Relaxed surfaces of Cs2ZrTe3O12 (R-3m)

Miller indices refer to the conventional cell with roughly a = 7.3 Å, c = 18.3 Å. A slab's termination, or an adsorbate's site, needn't be the most stable one. Unless it was free, the lattice is the bulk crystal's, which may come from another functional.

A (01-12) slab (4 Cs, 24 O, 6 Te and 2 Zr atoms), relaxed in r2SCAN with the first 12 atoms held:
36
Lattice="7.2575 0 0 0 7.399 0 0 0 26.7404" pbc="T T F"
O 3.629 2.218 11.457
Te 1.814 2.2 12.164
Te 5.443 2.2 12.164
O 0 2.182 12.871
O 2.177 3.586 13.37
O 5.081 3.586 13.37
O 2.208 0.825 13.485
O 5.05 0.825 13.485
Cs 0 5.922 13.451
O 3.629 6.078 14.065
Te 3.629 0.42 14.754
Zr 3.629 4.12 14.754
Cs 3.695 2.695 8.334
O 1.404 4.416 8.285
O 5.806 4.974 8.513
O 5.996 6.384 8.497
O 7.07 2.19 8.912
Te 0.122 4.044 9.518
Zr 7.109 0.243 9.695
O 0.29 5.758 10.414
O 1.486 3.497 10.814
O 5.875 3.562 10.846
O 1.418 0.793 10.944
Cs 3.558 5.823 10.926
O 5.721 0.72 11
O 3.639 2.174 15.391
O 2.2 0.058 16.027
O 5.031 0.055 16.047
Cs 7.245 2.246 15.957
O 2.042 4.525 16.061
O 5.132 4.604 16.167
O 0.002 6.367 16.399
Te 1.726 5.955 17.197
Te 5.434 6.05 17.306
O 3.485 6.069 17.922
O 0.913 5.528 18.744

A (21-37) slab (12 Cs, 72 O, 18 Te and 6 Zr atoms), relaxed in r2SCAN with the first 40 atoms held:
108
Lattice="12.6526 0 0 1.9176 12.5064 0 0 0 26.9208" pbc="T T F"
O 3.845 9.437 11.706
O 8.847 11.174 11.699
Cs 3.136 2.664 11.78
O 11.992 6.719 11.892
Te 5.122 10.879 11.99
O 8.986 2.533 12.087
Cs 5.19 6.588 12.2
O 14.049 10.585 12.28
O 6.399 12.322 12.273
O 6.557 3.733 12.631
O 1.785 7.993 12.581
O 10.675 0.619 12.754
Zr 0 0 12.869
Te 6.326 0 12.869
Te 0.959 6.253 12.869
O 3.896 11.887 12.983
O 8.014 8.773 13.106
O 12.786 4.513 13.156
O 8.171 0.185 13.464
O 0.521 1.921 13.457
Cs 9.38 5.918 13.538
Te 9.448 1.627 13.748
O 5.584 9.973 13.65
O 2.578 5.787 13.845
O 5.724 1.333 14.038
O 10.726 3.07 14.031
Cs 11.435 9.842 13.957
O 8.029 11.247 14.339
O 12.801 6.987 14.389
O 4.266 3.873 14.512
Zr 6.244 3.254 14.626
Te 12.571 3.254 14.626
Te 7.203 9.507 14.626
O 8.222 2.635 14.741
O 6.377 7.767 14.914
O 14.258 12.027 14.864
O 1.763 3.439 15.222
O 6.765 5.175 15.215
Cs 2.972 9.172 15.295
O 9.91 0.721 15.408
O 4.745 3.1 7.409
O 4.026 12.243 7.943
O 6.686 5.38 8.098
Te 5.224 4.395 8.537
Cs 5.042 8.917 8.451
O 12.109 0.394 8.552
Cs 5.141 0.23 8.653
O 10.573 8.275 8.748
O 4.017 5.746 8.889
O 1.741 3.977 9.111
O 8.594 10.177 9.127
O 12.654 6.52 9.249
Zr 1.888 5.77 9.438
Te 8.579 5.971 9.357
Te 2.878 12.237 9.351
O 7.992 2.486 9.474
O 2.235 10.451 9.58
Cs 11.335 11.717 9.59
Cs 11.597 3.139 10.046
O 2.587 7.856 9.97
O 7.696 7.43 10.083
O 5.517 3.642 10.232
Te 11.454 7.605 10.243
O 4.62 11.746 10.341
O 10.216 6.046 10.356
O 12.768 9.048 10.516
O 7.94 4.883 10.819
Zr 8.387 9.349 10.825
O 0.537 0.659 10.938
O 6.348 9.843 11.017
Te 7.367 3.005 11.088
Te 1.98 9.217 11.081
O 6.488 1.291 11.403
O 1.857 5.466 11.437
O 10.258 8.578 11.359
Te 2.997 4.909 15.484
O 10.638 7.63 15.652
Cs 2.818 0.488 15.803
O 11.957 4.645 15.787
O 4.37 6.243 15.981
O 12.332 2.039 16.127
O 6.259 10.228 16.135
O 8.481 9.218 16.215
Zr 12.409 6.535 16.317
Te 11.572 0.222 16.449
Te 6.291 6.53 16.372
O 1.765 5.895 16.479
O 12.513 10.875 16.467
O 5.994 2.627 16.727
O 8.244 6.518 16.732
Cs 9.502 12.408 16.916
O 3.445 3.916 17.245
Te 9.625 7.839 17.215
O 13.234 8.295 17.215
O 2.224 11.988 17.417
Cs 9.716 3.55 17.528
O 5.837 7.828 17.615
O 10.697 9.433 17.825
O 10.55 0.719 17.902
O 10.842 6.578 17.912
Zr 6.972 9.536 17.918
Te 5.135 3.658 17.975
O 6.128 5.233 17.952
Te 12.546 9.829 18.002
O 8.51 8.398 18.632
O 7.31 11.466 18.659
O 6.259 10.81 19.332
O 5.084 2.972 19.602

A (10-11) slab (4 Cs, 24 O, 6 Te and 2 Zr atoms), relaxed in r2SCAN with the first 15 atoms held:
36
Lattice="7.2575 0 0 -3.6288 6.448 0 0 0 28.2683" pbc="T T F"
Te 1.814 1.182 12.242
Te 5.443 1.182 12.242
Zr 0 4.406 12.242
O -1.452 5.836 12.638
O 1.452 5.836 12.638
O 3.629 1.739 12.678
O 1.421 1.424 14.134
O 5.836 1.424 14.134
O 0 3.793 14.226
Cs 3.629 4.379 14.467
Te 0 2.203 15.214
Cs 3.629 0.026 15.962
O 0 0.613 16.203
O -1.421 2.982 16.295
O 1.421 2.982 16.295
O 4.493 0.576 7.909
O -1.648 5.816 8.397
Cs -0.171 1.917 8.485
Te -0.171 6.431 9.268
Cs 3.579 4.335 10.123
O 0.229 4.846 10.182
O 2.277 1.104 10.35
O 4.975 0.909 10.394
O 0.016 0.626 11.774
O -1.451 2.988 11.856
O 1.447 2.983 11.905
O 3.593 2.657 17.596
O -2.174 5.06 17.612
Zr 0.079 0.04 18.138
Te 1.829 3.163 18.127
Te -1.83 3.265 18.267
O 2.333 4.95 18.32
O 5.915 1.419 18.475
O 0.093 3.803 18.576
O 1.524 1.428 18.753
O 4.819 3.633 19.911

A (11-20) slab (6 Cs, 36 O, 9 Te and 3 Zr atoms), relaxed in r2SCAN with the first 24 atoms held:
54
Lattice="7.399 0 0 0.2802 10.3604 0 0 0 27.2973" pbc="T T F"
O 3.295 1.269 11.819
O 0.534 1.384 11.85
O 7.145 8.976 11.85
O 4.384 9.092 11.819
Te 1.92 2.59 12.212
Te 5.759 7.77 12.212
O 3.306 3.796 12.574
O 0.544 3.911 12.605
O 7.135 6.449 12.605
O 4.373 6.564 12.574
Cs 5.596 1.303 14.026
O 1.938 1.883 14.026
O 5.798 4.491 14.026
Te 0.14 5.18 14.026
Zr 3.84 5.18 14.026
O 1.881 5.869 14.026
O 5.741 8.478 14.026
Cs 2.083 9.057 14.026
O 0.544 3.911 15.448
O 7.135 6.449 15.448
O 3.306 3.796 15.479
O 4.373 6.564 15.479
Te 1.92 2.59 15.841
Te 5.759 7.77 15.841
O 4.608 6.955 7.643
O 7.254 6.353 8.353
Te 5.968 7.604 8.632
Te 1.923 2.509 8.652
O 0.429 1.476 8.867
O 7.161 9.045 8.864
O 3.391 1.381 8.954
O 4.481 9.088 9.048
Cs 2.338 6.791 9.8
O 1.909 3.379 10.344
O 2.258 9.814 10.333
O 5.678 7.013 10.441
Te 4.065 10.344 10.378
Zr 7.676 10.33 10.369
O 5.49 0.768 10.488
Cs 5.748 3.91 10.452
O 7.164 9.062 15.9
O 3.346 1.201 16.136
O 0.529 1.273 16.093
O 4.365 8.957 16.511
Zr 7.659 10.182 17.413
O 5.538 0.723 17.519
Cs 5.679 3.717 17.492
O 1.87 3.047 17.615
Cs 1.939 6.279 17.582
Te 3.709 0.131 17.666
O 2.221 9.734 17.69
O 6.199 7.323 17.758
O 6.896 8.42 18.342
O 3.687 0.445 19.426

A (11-23) slab (16 Cs, 96 O, 24 Te and 8 Zr atoms), relaxed in r2SCAN with the first 56 atoms held:
144
Lattice="12.5704 0 0 -4.1901 14.1923 0 0 0 28.8536" pbc="T T F"
O 9.219 0.388 12.56
O 10.057 3.234 12.556
O 9.201 5.86 12.647
O 7.124 7.484 12.56
O 7.962 10.33 12.556
O 7.106 12.956 12.647
Cs 4.19 2.825 12.8
Cs 2.095 9.921 12.8
O -0.82 5.198 13.041
O -2.915 12.294 13.041
Zr 8.38 2.182 13.182
Te 1.048 5.73 13.182
Te 7.333 5.73 13.182
Zr 6.285 9.278 13.182
Te -1.048 12.826 13.182
Te 5.238 12.826 13.182
O 2.915 6.262 13.323
O 0.82 13.359 13.323
Cs 0 1.539 13.564
Cs -2.095 8.636 13.564
O 5.465 5.6 13.717
O 3.37 12.696 13.717
O 6.704 1.13 13.808
O 7.542 3.976 13.804
O 4.608 8.227 13.808
O 5.447 11.072 13.804
O 1.257 4.347 14.427
O -0.838 11.443 14.427
O 0.454 6.989 14.544
O -1.641 14.085 14.544
Te 4.19 6.658 14.741
Te 2.095 13.754 14.741
O 7.926 6.327 14.938
O 5.831 13.423 14.938
O 9.219 1.873 15.056
O 7.124 8.969 15.056
O 2.933 2.244 15.678
O 3.772 5.089 15.675
O 0.838 9.34 15.678
O 1.677 12.185 15.675
O 5.011 0.62 15.765
O 2.915 7.716 15.765
Cs 10.475 4.68 15.918
Cs 8.38 11.776 15.918
O 5.465 7.053 16.159
O 3.37 14.15 16.159
Te 3.143 0.49 16.3
Te 9.428 0.49 16.3
Zr 2.095 4.038 16.3
Te 1.048 7.586 16.3
Te 7.333 7.586 16.3
Zr 0 11.134 16.3
O 11.296 1.022 16.441
O 9.201 8.118 16.441
Cs 6.285 3.395 16.683
Cs 4.19 10.491 16.683
O 0.509 2.705 8.449
O -1.323 10.182 8.387
O 0.874 1.403 8.548
Te 4.317 2.985 8.642
O 7.507 2.572 8.7
O 5.704 9.691 8.691
Te 2.079 10.107 8.673
O 6.848 5.22 8.866
O 4.566 12.194 8.877
O 1.442 8.382 9.012
O 3.771 1.296 9.145
O 2.86 4.065 9.25
O 0.727 5.557 9.416
Cs 8.267 8.209 9.369
Cs 10.255 0.799 9.46
O -1.265 12.78 9.496
O 0.931 11.169 9.726
Te 7.316 3.856 10.018
Te 5.235 10.895 10.008
Te -1.079 10.962 10.011
Zr 2.079 0.327 10.098
Te 1.064 3.85 10.12
O 3.321 10.039 10.065
O 5.304 3.35 10.178
O 9.22 4.391 10.163
Zr 0.011 7.408 10.182
O 7.07 11.597 10.195
Cs 4.387 6.821 10.376
Cs 2.171 13.937 10.472
O -2.933 10.823 10.609
O -0.772 3.657 10.705
O -1.66 6.381 10.691
O -3.758 13.519 10.715
O -0.738 9.188 10.755
O 1.585 2.218 10.903
O 5.477 9.57 11.343
O 7.535 2.515 11.351
O 6.764 5.126 11.451
O 4.62 12.167 11.459
Te 10.439 4.781 11.59
Te 8.36 11.897 11.597
O 1.73 4.6 11.777
O -0.499 11.551 11.828
O 2.941 0.051 11.936
O 0.865 7.158 11.936
O 1.251 0.319 16.776
O -0.848 12.877 16.89
O 1.251 5.852 16.961
O -0.758 7.487 16.957
O 0.516 2.944 17.121
O -1.553 10.04 17.141
O 5.445 13.293 17.525
O 7.58 6.234 17.559
O 6.808 8.933 17.624
O 8.838 1.781 17.667
Te -0.016 1.289 17.906
Te -2.192 8.455 17.937
O 3.626 1.053 18.058
O 3.22 3.722 18.058
O 1.744 8.207 18.127
O 0.942 10.991 18.342
O 7.927 13.87 18.709
O 10.093 6.87 18.809
O 11.256 2.416 18.892
O 9.131 9.579 18.886
Te 0.934 9.426 19.29
O 1.265 1.558 19.363
Zr 5.996 12.86 19.449
Cs 2.052 13.957 19.391
Te 9.386 2.201 19.459
Te 2.958 2.479 19.457
O 9.486 4.114 19.47
Zr 8.137 5.787 19.478
O -0.819 8.861 19.494
Te 7.203 9.267 19.474
O 7.321 11.149 19.638
O 4.379 12.094 19.747
Cs -2.208 12.567 19.663
Cs -0.127 5.089 19.753
O 6.557 5.042 19.898
O 5.499 9.086 20.02
Cs 4.079 6.386 20.065
O 9.897 0.567 20.249
O 7.741 2.161 20.188
O 7.853 7.723 20.307
O 4.057 1.531 20.53
O 2.373 3.799 20.577
O 1.762 9.349 20.853

A (02-21) slab (8 Cs, 48 O, 12 Te and 4 Zr atoms), relaxed in r2SCAN with the first 27 atoms held:
72
Lattice="7.2575 0 0 -3.6288 12.3749 0 0 0 29.3156" pbc="T T F"
O -2.208 9.179 12.505
O 2.208 9.179 12.505
Zr 3.629 5.655 12.733
O 2.208 2.132 12.96
O 5.05 2.132 12.96
O 0 8.204 13.631
O 2.177 6.72 13.766
O 5.081 6.72 13.766
Cs 0 0.027 13.892
O 3.629 4.166 14.178
Te 3.629 2.296 14.281
Te -1.814 8.483 14.281
Te 1.814 8.483 14.281
O 3.629 0.426 14.384
Cs 0 4.564 14.671
O -1.452 10.247 14.796
O 1.452 10.247 14.796
O 3.629 8.763 14.931
O 2.208 2.46 15.603
O 5.05 2.46 15.603
Zr 0 11.311 15.83
O -1.421 7.787 16.057
O 1.421 7.787 16.057
O 0 1.484 16.728
O 2.177 0 16.863
O 5.081 0 16.863
Cs 3.629 5.683 16.989
Cs 3.629 9.099 7.326
O -2.899 11.906 7.98
O 2.899 11.906 7.98
O 0 2.829 9.023
O 1.155 3.557 9.418
O 6.103 3.557 9.418
Zr 0 0.026 9.828
O -2.211 8.963 9.851
O 2.211 8.963 9.851
O 3.629 2.698 10.493
O 1.546 1.086 10.619
O 5.711 1.086 10.619
Cs 0 6.876 10.683
Te 3.629 8.962 11.033
Cs 0 10.893 11.133
O 3.629 10.947 11.115
Te 1.826 2.851 11.197
Te 5.432 2.851 11.197
O 3.629 7.079 11.344
O 2.106 4.604 11.752
O 5.151 4.604 11.752
O 0 2.964 11.883
Te 1.83 1.776 17.343
Te 5.428 1.776 17.343
O 0 9.863 17.294
Te 0 7.991 17.357
Cs 3.629 10.152 17.422
O 0 6.13 17.618
O 1.412 3.475 18.004
O 5.846 3.475 18.004
O 3.629 2.008 18.059
O -1.406 8.255 18.727
O 1.406 8.255 18.727
Zr 0 4.629 19.007
O 1.414 0.958 19.223
O 5.844 0.958 19.223
O 3.629 7.216 19.463
Cs 0 11.242 19.757
O -1.48 5.622 20.05
O 1.48 5.622 20.05
Te 0 1.321 20.422
Te -1.866 7.405 20.412
Te 1.866 7.405 20.412
O 0 3.139 20.584
O 0 7.837 21.011

A (22-43) slab (12 Cs, 72 O, 18 Te and 6 Zr atoms), relaxed in r2SCAN with the first 39 atoms held:
108
Lattice="12.5704 0 0 2.0951 12.7247 0 0 0 26.7806" pbc="T T F"
O 5.011 7.472 11.634
O 2.513 2.602 11.668
Cs 8.38 3.059 11.804
Zr 4.19 3.775 12.017
O 9.219 8.861 12.015
O 13.827 11.414 12.019
Cs 12.57 4.492 12.23
O 3.37 0.078 12.4
O 5.867 4.948 12.366
O 0.82 0.817 12.619
O 7.542 11.207 12.713
O 10.021 6.328 12.777
Te 5.238 0.335 12.887
Te 11.523 0.335 12.887
Te 6.285 6.698 12.887
O 2.549 7.067 12.996
O 5.028 2.188 13.06
O 11.75 12.579 13.154
O 7.106 0.593 13.373
O 6.704 8.447 13.407
Cs 12.57 8.904 13.543
O 11.314 1.982 13.754
O 3.352 4.534 13.758
Zr 8.38 9.62 13.756
Cs 4.19 10.337 13.969
O 7.56 5.923 14.139
O 10.057 10.793 14.105
O 5.011 6.662 14.358
O 9.637 4.327 14.452
O 14.211 12.173 14.516
Te 3.143 6.18 14.626
Te 9.428 6.18 14.626
Te 10.475 12.543 14.626
O 4.644 0.187 14.735
O 9.219 8.033 14.799
O 1.275 5.699 14.893
O 8.799 1.568 15.146
O 11.296 6.438 15.113
Cs 2.095 2.024 15.282
O 9.319 4.957 7.344
O 5.356 0.236 8.149
Cs 2.026 4.002 8.579
Zr 10.542 4.772 8.67
Cs 6.749 5.409 8.652
O 12.154 5.959 8.69
O 9.793 0.995 8.806
O 11.606 2.994 8.897
O 3.132 9.159 8.997
O 14.106 12.149 9.063
O 6.977 2.236 9.189
O 3.708 7.93 9.291
Te 11.469 1.179 9.427
Te 12.473 7.806 9.448
O 9.12 7.901 9.444
Te 5.342 1.463 9.478
O 3.405 0.894 9.704
O 0.781 1.583 9.912
Cs 6.435 10.078 9.977
O 4.73 3.161 10.087
O 12.933 9.595 10.11
Zr 2.147 10.587 10.307
Cs 10.48 11.493 10.319
O 9.672 5.402 10.382
O 1.354 6.959 10.413
O 3.806 11.767 10.691
O 3.389 5.45 10.893
O 5.853 0.474 11.04
O 11.402 7.497 10.985
Te 2.111 0.828 11.13
Te 9.418 7.204 11.109
Te 3.151 7.29 11.174
O 10.952 1.29 11.271
O 7.543 6.705 11.409
O 2.835 9.097 11.56
Zr 10.501 2.671 15.491
O 7.531 10.381 15.458
O 2.987 7.807 15.582
Cs 6.175 3.254 15.94
O 11.748 11.771 15.884
O 12.025 3.997 15.981
O 13.999 10.165 16.017
O 9.181 12.596 16.079
O 3.638 5.204 16.217
Te 12.624 5.725 16.391
Te 7.343 11.982 16.425
Te 13.616 12.007 16.393
O 11.34 1.166 16.496
O 8.764 6.031 16.544
O 5.429 11.205 16.62
O 3.033 12.342 16.669
O 12.957 7.531 16.813
Zr 2.056 8.634 17.125
O 4.671 0.82 17.232
O 9.49 3.362 17.386
Cs 6.534 8.14 17.383
O 1.33 5.029 17.588
Te 9.576 5.094 17.948
O 11.302 5.772 17.958
O 3.541 9.842 18.013
O 7.822 11.196 18.034
Te 4.176 11.588 17.954
Te 3.286 5.449 18.129
O 13.354 11.619 18.153
O 5.074 5.759 18.367
O 2.712 7.195 18.475
Cs 10.533 12.284 18.808
O 3.104 3.959 19.12
O 8.727 5.505 19.445

A (21-31) slab (10 Cs, 60 O, 15 Te and 5 Zr atoms), relaxed in r2SCAN with the first 32 atoms held:
90
Lattice="7.399 0 0 -3.2792 15.9586 0 0 0 28.163" pbc="T T F"
O -1.321 15.288 11.963
O 4.373 6.887 12.433
O -0.264 6.782 12.49
O 2.218 12.748 12.556
Cs -1.522 12.183 12.688
O 3.295 1.559 12.902
O 0.534 1.678 12.906
Te 1.92 2.935 12.984
O 3.306 4.192 13.063
O 0.544 4.311 13.067
Cs 2.083 9.645 13.281
O -1.658 9.081 13.412
O 3.586 14.941 13.535
O 0.825 15.046 13.479
O 1.881 6.54 14.005
Te 0.14 5.87 14.162
Zr 3.84 5.87 14.162
Te 2.2 13.849 14.162
O 5.798 5.199 14.319
O 3.575 12.652 14.846
O 0.814 12.757 14.789
O 1.938 2.659 14.912
Cs 5.596 2.094 15.044
O -0.264 7.428 15.257
O 4.373 7.547 15.261
Te -1.64 8.804 15.34
O -0.254 10.061 15.419
O 4.384 10.181 15.423
Cs -1.476 15.515 15.636
O 0.544 4.957 15.834
O 2.182 14.95 15.768
O 3.306 4.852 15.891
O 1.822 1.187 7.828
Te -1.243 7.068 8.246
O 4.449 8.887 8.275
O -0.147 5.636 8.408
O -0.008 8.484 8.372
Cs -1.395 14.176 8.474
O 2.099 12.93 8.744
O 2.892 3.504 8.775
O -1.606 10.975 9.316
Te 2.021 2.038 9.431
O 2.249 9.713 9.457
Zr 0.268 10.115 9.608
Te 4.083 10.135 9.555
Cs 2.257 6.262 9.986
O 3.394 0.93 10.14
O 0.47 1.195 10.104
O 5.674 6.955 10.175
Cs 5.685 3.63 10.645
Te 2.195 13.021 10.566
O 3.654 11.642 10.659
O 0.796 11.719 10.719
O 3.601 14.287 10.71
O 0.807 14.395 10.74
O 1.895 3.205 11.067
O -0.254 9.075 11.201
O 4.394 9.197 11.182
O 5.449 0.681 11.728
Zr 7.383 0.002 11.767
Te 5.756 7.948 11.822
Te 0.435 15.944 11.816
Te 1.918 3.735 16.495
Zr 0.241 11.732 16.512
Te 3.91 11.718 16.537
O 2.17 11.068 16.603
O -1.744 12.402 16.553
O 0.568 2.398 16.951
O 4.201 0.41 17.175
O -1.643 8.593 17.24
Cs 2.029 8.164 17.362
O 3.312 2.793 17.542
O 0.658 13.535 17.607
O 3.405 13.306 17.717
Te 2.078 14.751 17.658
O 3.589 15.894 17.947
Cs 5.7 5.62 18.072
O -0.079 10.569 18.214
O 4.208 10.677 18.155
O 1.406 4.602 18.275
Zr 0.147 1.725 18.714
Te 3.862 1.314 18.784
Te -1.627 9.79 18.949
O 5.571 2.247 19.068
O 0.893 3.625 19.146
O 1.988 0.839 19.174
O 1.384 15.449 19.415
O 5.667 8.147 19.707
Cs -1.538 13.607 19.789
O -1.707 10.865 20.404

A (21-31) slab (10 Cs, 60 O, 15 Te and 5 Zr atoms), relaxed in r2SCAN with the first 32 atoms held:
90
Lattice="7.399 0 0 -3.2792 15.9586 0 0 0 28.163" pbc="T T F"
O -1.321 15.288 11.963
O 4.373 6.887 12.433
O -0.264 6.782 12.49
O 2.218 12.748 12.556
Cs -1.522 12.183 12.688
O 3.295 1.559 12.902
O 0.534 1.678 12.906
Te 1.92 2.935 12.984
O 3.306 4.192 13.063
O 0.544 4.311 13.067
Cs 2.083 9.645 13.281
O -1.658 9.081 13.412
O 3.586 14.941 13.535
O 0.825 15.046 13.479
O 1.881 6.54 14.005
Te 0.14 5.87 14.162
Zr 3.84 5.87 14.162
Te 2.2 13.849 14.162
O 5.798 5.199 14.319
O 3.575 12.652 14.846
O 0.814 12.757 14.789
O 1.938 2.659 14.912
Cs 5.596 2.094 15.044
O -0.264 7.428 15.257
O 4.373 7.547 15.261
Te -1.64 8.804 15.34
O -0.254 10.061 15.419
O 4.384 10.181 15.423
Cs -1.476 15.515 15.636
O 0.544 4.957 15.834
O 2.182 14.95 15.768
O 3.306 4.852 15.891
O 1.82 1.183 7.829
Te -1.245 7.069 8.252
O 4.452 8.873 8.281
O -0.145 5.637 8.414
O -0.008 8.482 8.369
Cs -1.403 14.181 8.495
O 2.094 12.938 8.745
O 2.883 3.501 8.771
O -1.605 10.971 9.309
Te 2.017 2.034 9.434
O 2.251 9.717 9.443
Zr 0.268 10.114 9.605
Te 4.085 10.131 9.554
Cs 2.251 6.253 10.011
O 3.391 0.927 10.14
O 0.466 1.191 10.102
O 5.671 6.956 10.177
O 3.655 11.645 10.647
Te 2.197 13.026 10.571
Cs 5.683 3.633 10.675
O 0.799 11.721 10.709
O 3.604 14.288 10.706
O 0.808 14.396 10.741
O 1.893 3.203 11.065
O -0.254 9.075 11.196
O 4.394 9.199 11.182
O 5.449 0.68 11.725
Zr 7.383 0.002 11.778
Te 5.756 7.949 11.826
Te 0.435 15.945 11.82
Te 1.927 3.723 16.5
Zr 0.24 11.743 16.514
Te 3.899 11.723 16.54
O 2.166 11.053 16.595
O -1.749 12.39 16.555
O 0.555 2.424 16.929
O 4.192 0.406 17.233
O -1.64 8.583 17.245
Cs 2.029 8.151 17.353
O 3.292 2.787 17.544
O 0.655 13.524 17.584
O 3.395 13.286 17.715
Te 2.071 14.753 17.667
O 3.605 15.877 17.879
Cs 5.681 5.555 18.077
O -0.088 10.569 18.222
O 4.201 10.665 18.157
O 1.4 4.603 18.288
Zr 0.156 1.676 18.675
Te 3.864 1.318 18.859
Te -1.638 9.78 18.927
O 5.635 2.248 19.046
O 1.944 0.774 19.157
O 0.916 3.633 19.158
O 1.462 15.374 19.43
O 5.624 8.147 19.709
Cs -1.522 13.61 19.789
O -1.712 10.829 20.411

A (11-23) slab (8 Cs, 48 O, 12 Te and 4 Zr atoms), relaxed in r2SCAN with the first 29 atoms held:
72
Lattice="7.399 0 0 3.5594 12.0559 0 0 0 28.2346" pbc="T T F"
O 5.461 10.639 11.793
Te 1.92 0.525 11.934
Te 3.699 6.553 11.934
Zr 7.399 6.553 11.934
O 1.938 2.468 12.075
Cs 9.202 10.39 12.317
O 3.295 4.725 12.469
O 7.933 4.648 12.56
O 5.441 6.257 12.556
O 3.306 0.334 13.179
O 0.544 0.313 13.296
Te 1.92 3.802 13.493
O 3.295 7.291 13.69
O 7.933 7.27 13.808
O 5.798 1.347 14.43
O 3.306 2.957 14.427
O 7.943 2.879 14.517
Cs 5.596 9.27 14.67
O 1.901 5.137 14.912
Zr 3.84 1.051 15.053
Te 7.539 1.051 15.053
Te 9.319 7.079 15.053
O 9.337 9.021 15.194
Cs 5.642 4.888 15.435
O 10.694 11.278 15.588
O 1.881 0.755 15.675
O 7.933 11.201 15.678
O 3.306 6.888 16.297
O 7.943 6.866 16.415
O 5.225 5.386 7.335
O 1.946 0.01 7.922
O 3.988 1.819 8.176
O 7.161 2.032 8.328
Cs 9.166 8.45 8.636
O 8.952 11.543 8.622
Zr 7.404 0.298 8.72
O 5.472 8.018 8.74
Te 3.613 0.162 8.759
Te 5.524 6.151 8.916
Cs 1.935 3.727 8.995
O 4.019 10.173 9.413
O 6.893 10.306 9.358
O 7.032 5.715 9.891
O 4.115 5.735 10.102
Te 5.446 9.416 10.298
O 0.572 0.697 10.648
O 3.355 0.693 10.584
O 6.806 8.363 11.094
O 4.094 8.315 11.236
O 9.353 6.826 11.251
Cs 5.643 2.686 11.715
Te 9.299 10.391 16.659
O 4.421 1.787 16.829
O 7.126 1.769 16.759
O 5.709 7.616 17.313
O 3.298 9.51 17.548
O 7.815 9.453 17.532
Cs 1.969 3.558 17.928
O 5.885 3.682 18.008
Te 7.435 7.647 18.127
O 9.252 11.699 18.063
Te 5.734 1.624 18.222
Zr 3.812 7.64 18.208
O 9.175 7.461 18.819
O 4.161 5.643 18.943
O 7.097 5.851 18.948
Cs 5.624 11.602 18.907
O 7.184 1.654 19.347
O 4.409 1.894 19.478
Te 5.662 4.728 19.532
O 5.111 8.336 19.677
O 6.508 8.496 19.736

A (21-37) slab (12 Cs, 72 O, 18 Te and 6 Zr atoms), relaxed in r2SCAN with the first 40 atoms held:
108
Lattice="12.6526 0 0 1.9176 12.5064 0 0 0 26.8301" pbc="T T F"
Cs 5.217 8.662 11.496
O 12.156 0.211 11.608
Te 5.286 4.371 11.706
O 11.068 8.532 11.803
Cs 5.354 0.08 11.916
O 1.561 4.077 11.996
O 6.563 5.814 11.99
O 1.948 1.485 12.297
O 8.638 9.731 12.347
O 12.756 6.617 12.47
Zr 2.081 5.998 12.585
Te 8.408 5.998 12.585
Te 3.04 12.251 12.585
O 4.059 5.379 12.7
O 8.178 2.265 12.822
O 2.214 10.511 12.873
O 10.253 6.183 13.18
O 2.602 7.919 13.173
Cs 11.461 11.917 13.254
O 5.748 3.465 13.366
Te 11.53 7.625 13.464
O 4.66 11.786 13.561
Cs 11.598 3.334 13.674
O 12.807 9.068 13.748
O 7.805 7.331 13.754
O 0.312 0.479 14.105
O 8.193 4.739 14.055
O 6.348 9.871 14.228
Te 7.367 2.999 14.343
Te 2 9.252 14.343
Zr 8.326 9.252 14.343
O 10.304 8.633 14.457
O 6.541 1.259 14.63
O 1.769 5.519 14.58
O 3.845 9.437 14.938
O 8.847 11.174 14.931
Cs 3.136 2.664 15.012
O 11.992 6.719 15.124
Te 5.122 10.879 15.222
O 8.986 2.533 15.319
O 3.298 6.335 7.577
O 8.67 11.411 8.141
Te 6.929 10.54 8.349
O 10.685 2.223 8.539
Cs 7.705 6.042 8.622
O 4.747 10.213 8.634
O 0.253 0.19 8.926
Te 10.381 11.969 8.946
O 6.28 12.167 9.025
O 9.677 3.103 9.058
O 2.192 4.067 9.231
Te 3.153 5.646 9.205
O 10.034 8.379 9.215
Zr 4.144 12.005 9.176
O 2.682 1.491 9.61
O 12.331 12.129 9.749
O 7.847 0.943 9.906
O 4.85 5.425 9.942
Cs 11.54 5.463 9.933
O 7.526 9.582 9.922
Te 11.579 1.089 9.993
O 12.852 2.607 10.316
O 2.291 6.68 10.444
Cs 13.524 9.489 10.37
O 10.153 10.829 10.493
O 6.515 3.444 10.652
Te 2.058 2.709 10.83
Zr 8.54 2.699 10.827
Te 9.394 9.024 10.791
O 8.573 7.261 11.109
O 3.87 11.493 11.058
O 10.37 1.918 11.219
O 3.955 3.048 11.241
O 8.98 4.677 11.348
O 6.393 12.33 15.415
O 13.995 10.617 15.458
Cs 5.063 6.584 15.648
O 10.892 0.964 15.688
O 1.772 8.056 15.817
O 6.615 3.774 15.88
Zr 1.906 12.432 16.131
Te 8.219 12.462 16.132
O 12.856 4.346 16.206
Te 1.044 6.275 16.215
O 3.856 11.892 16.163
O 8.062 8.655 16.326
O 8.281 0.164 16.546
Cs 9.494 5.967 16.697
Te 9.548 1.535 16.879
O 5.546 9.981 16.865
O 0.76 1.757 17.06
O 2.517 5.666 17.108
O 5.636 1.409 17.181
Cs 11.545 9.682 17.201
O 10.748 3.13 17.411
O 8.063 11.294 17.537
O 12.621 6.772 17.606
Te 12.591 3.269 17.675
Zr 6.499 3.038 17.847
Te 7.056 9.238 17.847
O 13.398 12.161 17.834
O 8.416 2.448 18.084
O 5.665 4.816 18.237
O 6.181 7.664 18.165
O 10.434 0.472 18.336
O 13.02 3.75 19.327
O 5.563 3.879 19.387
Cs 3.705 6.404 19.58
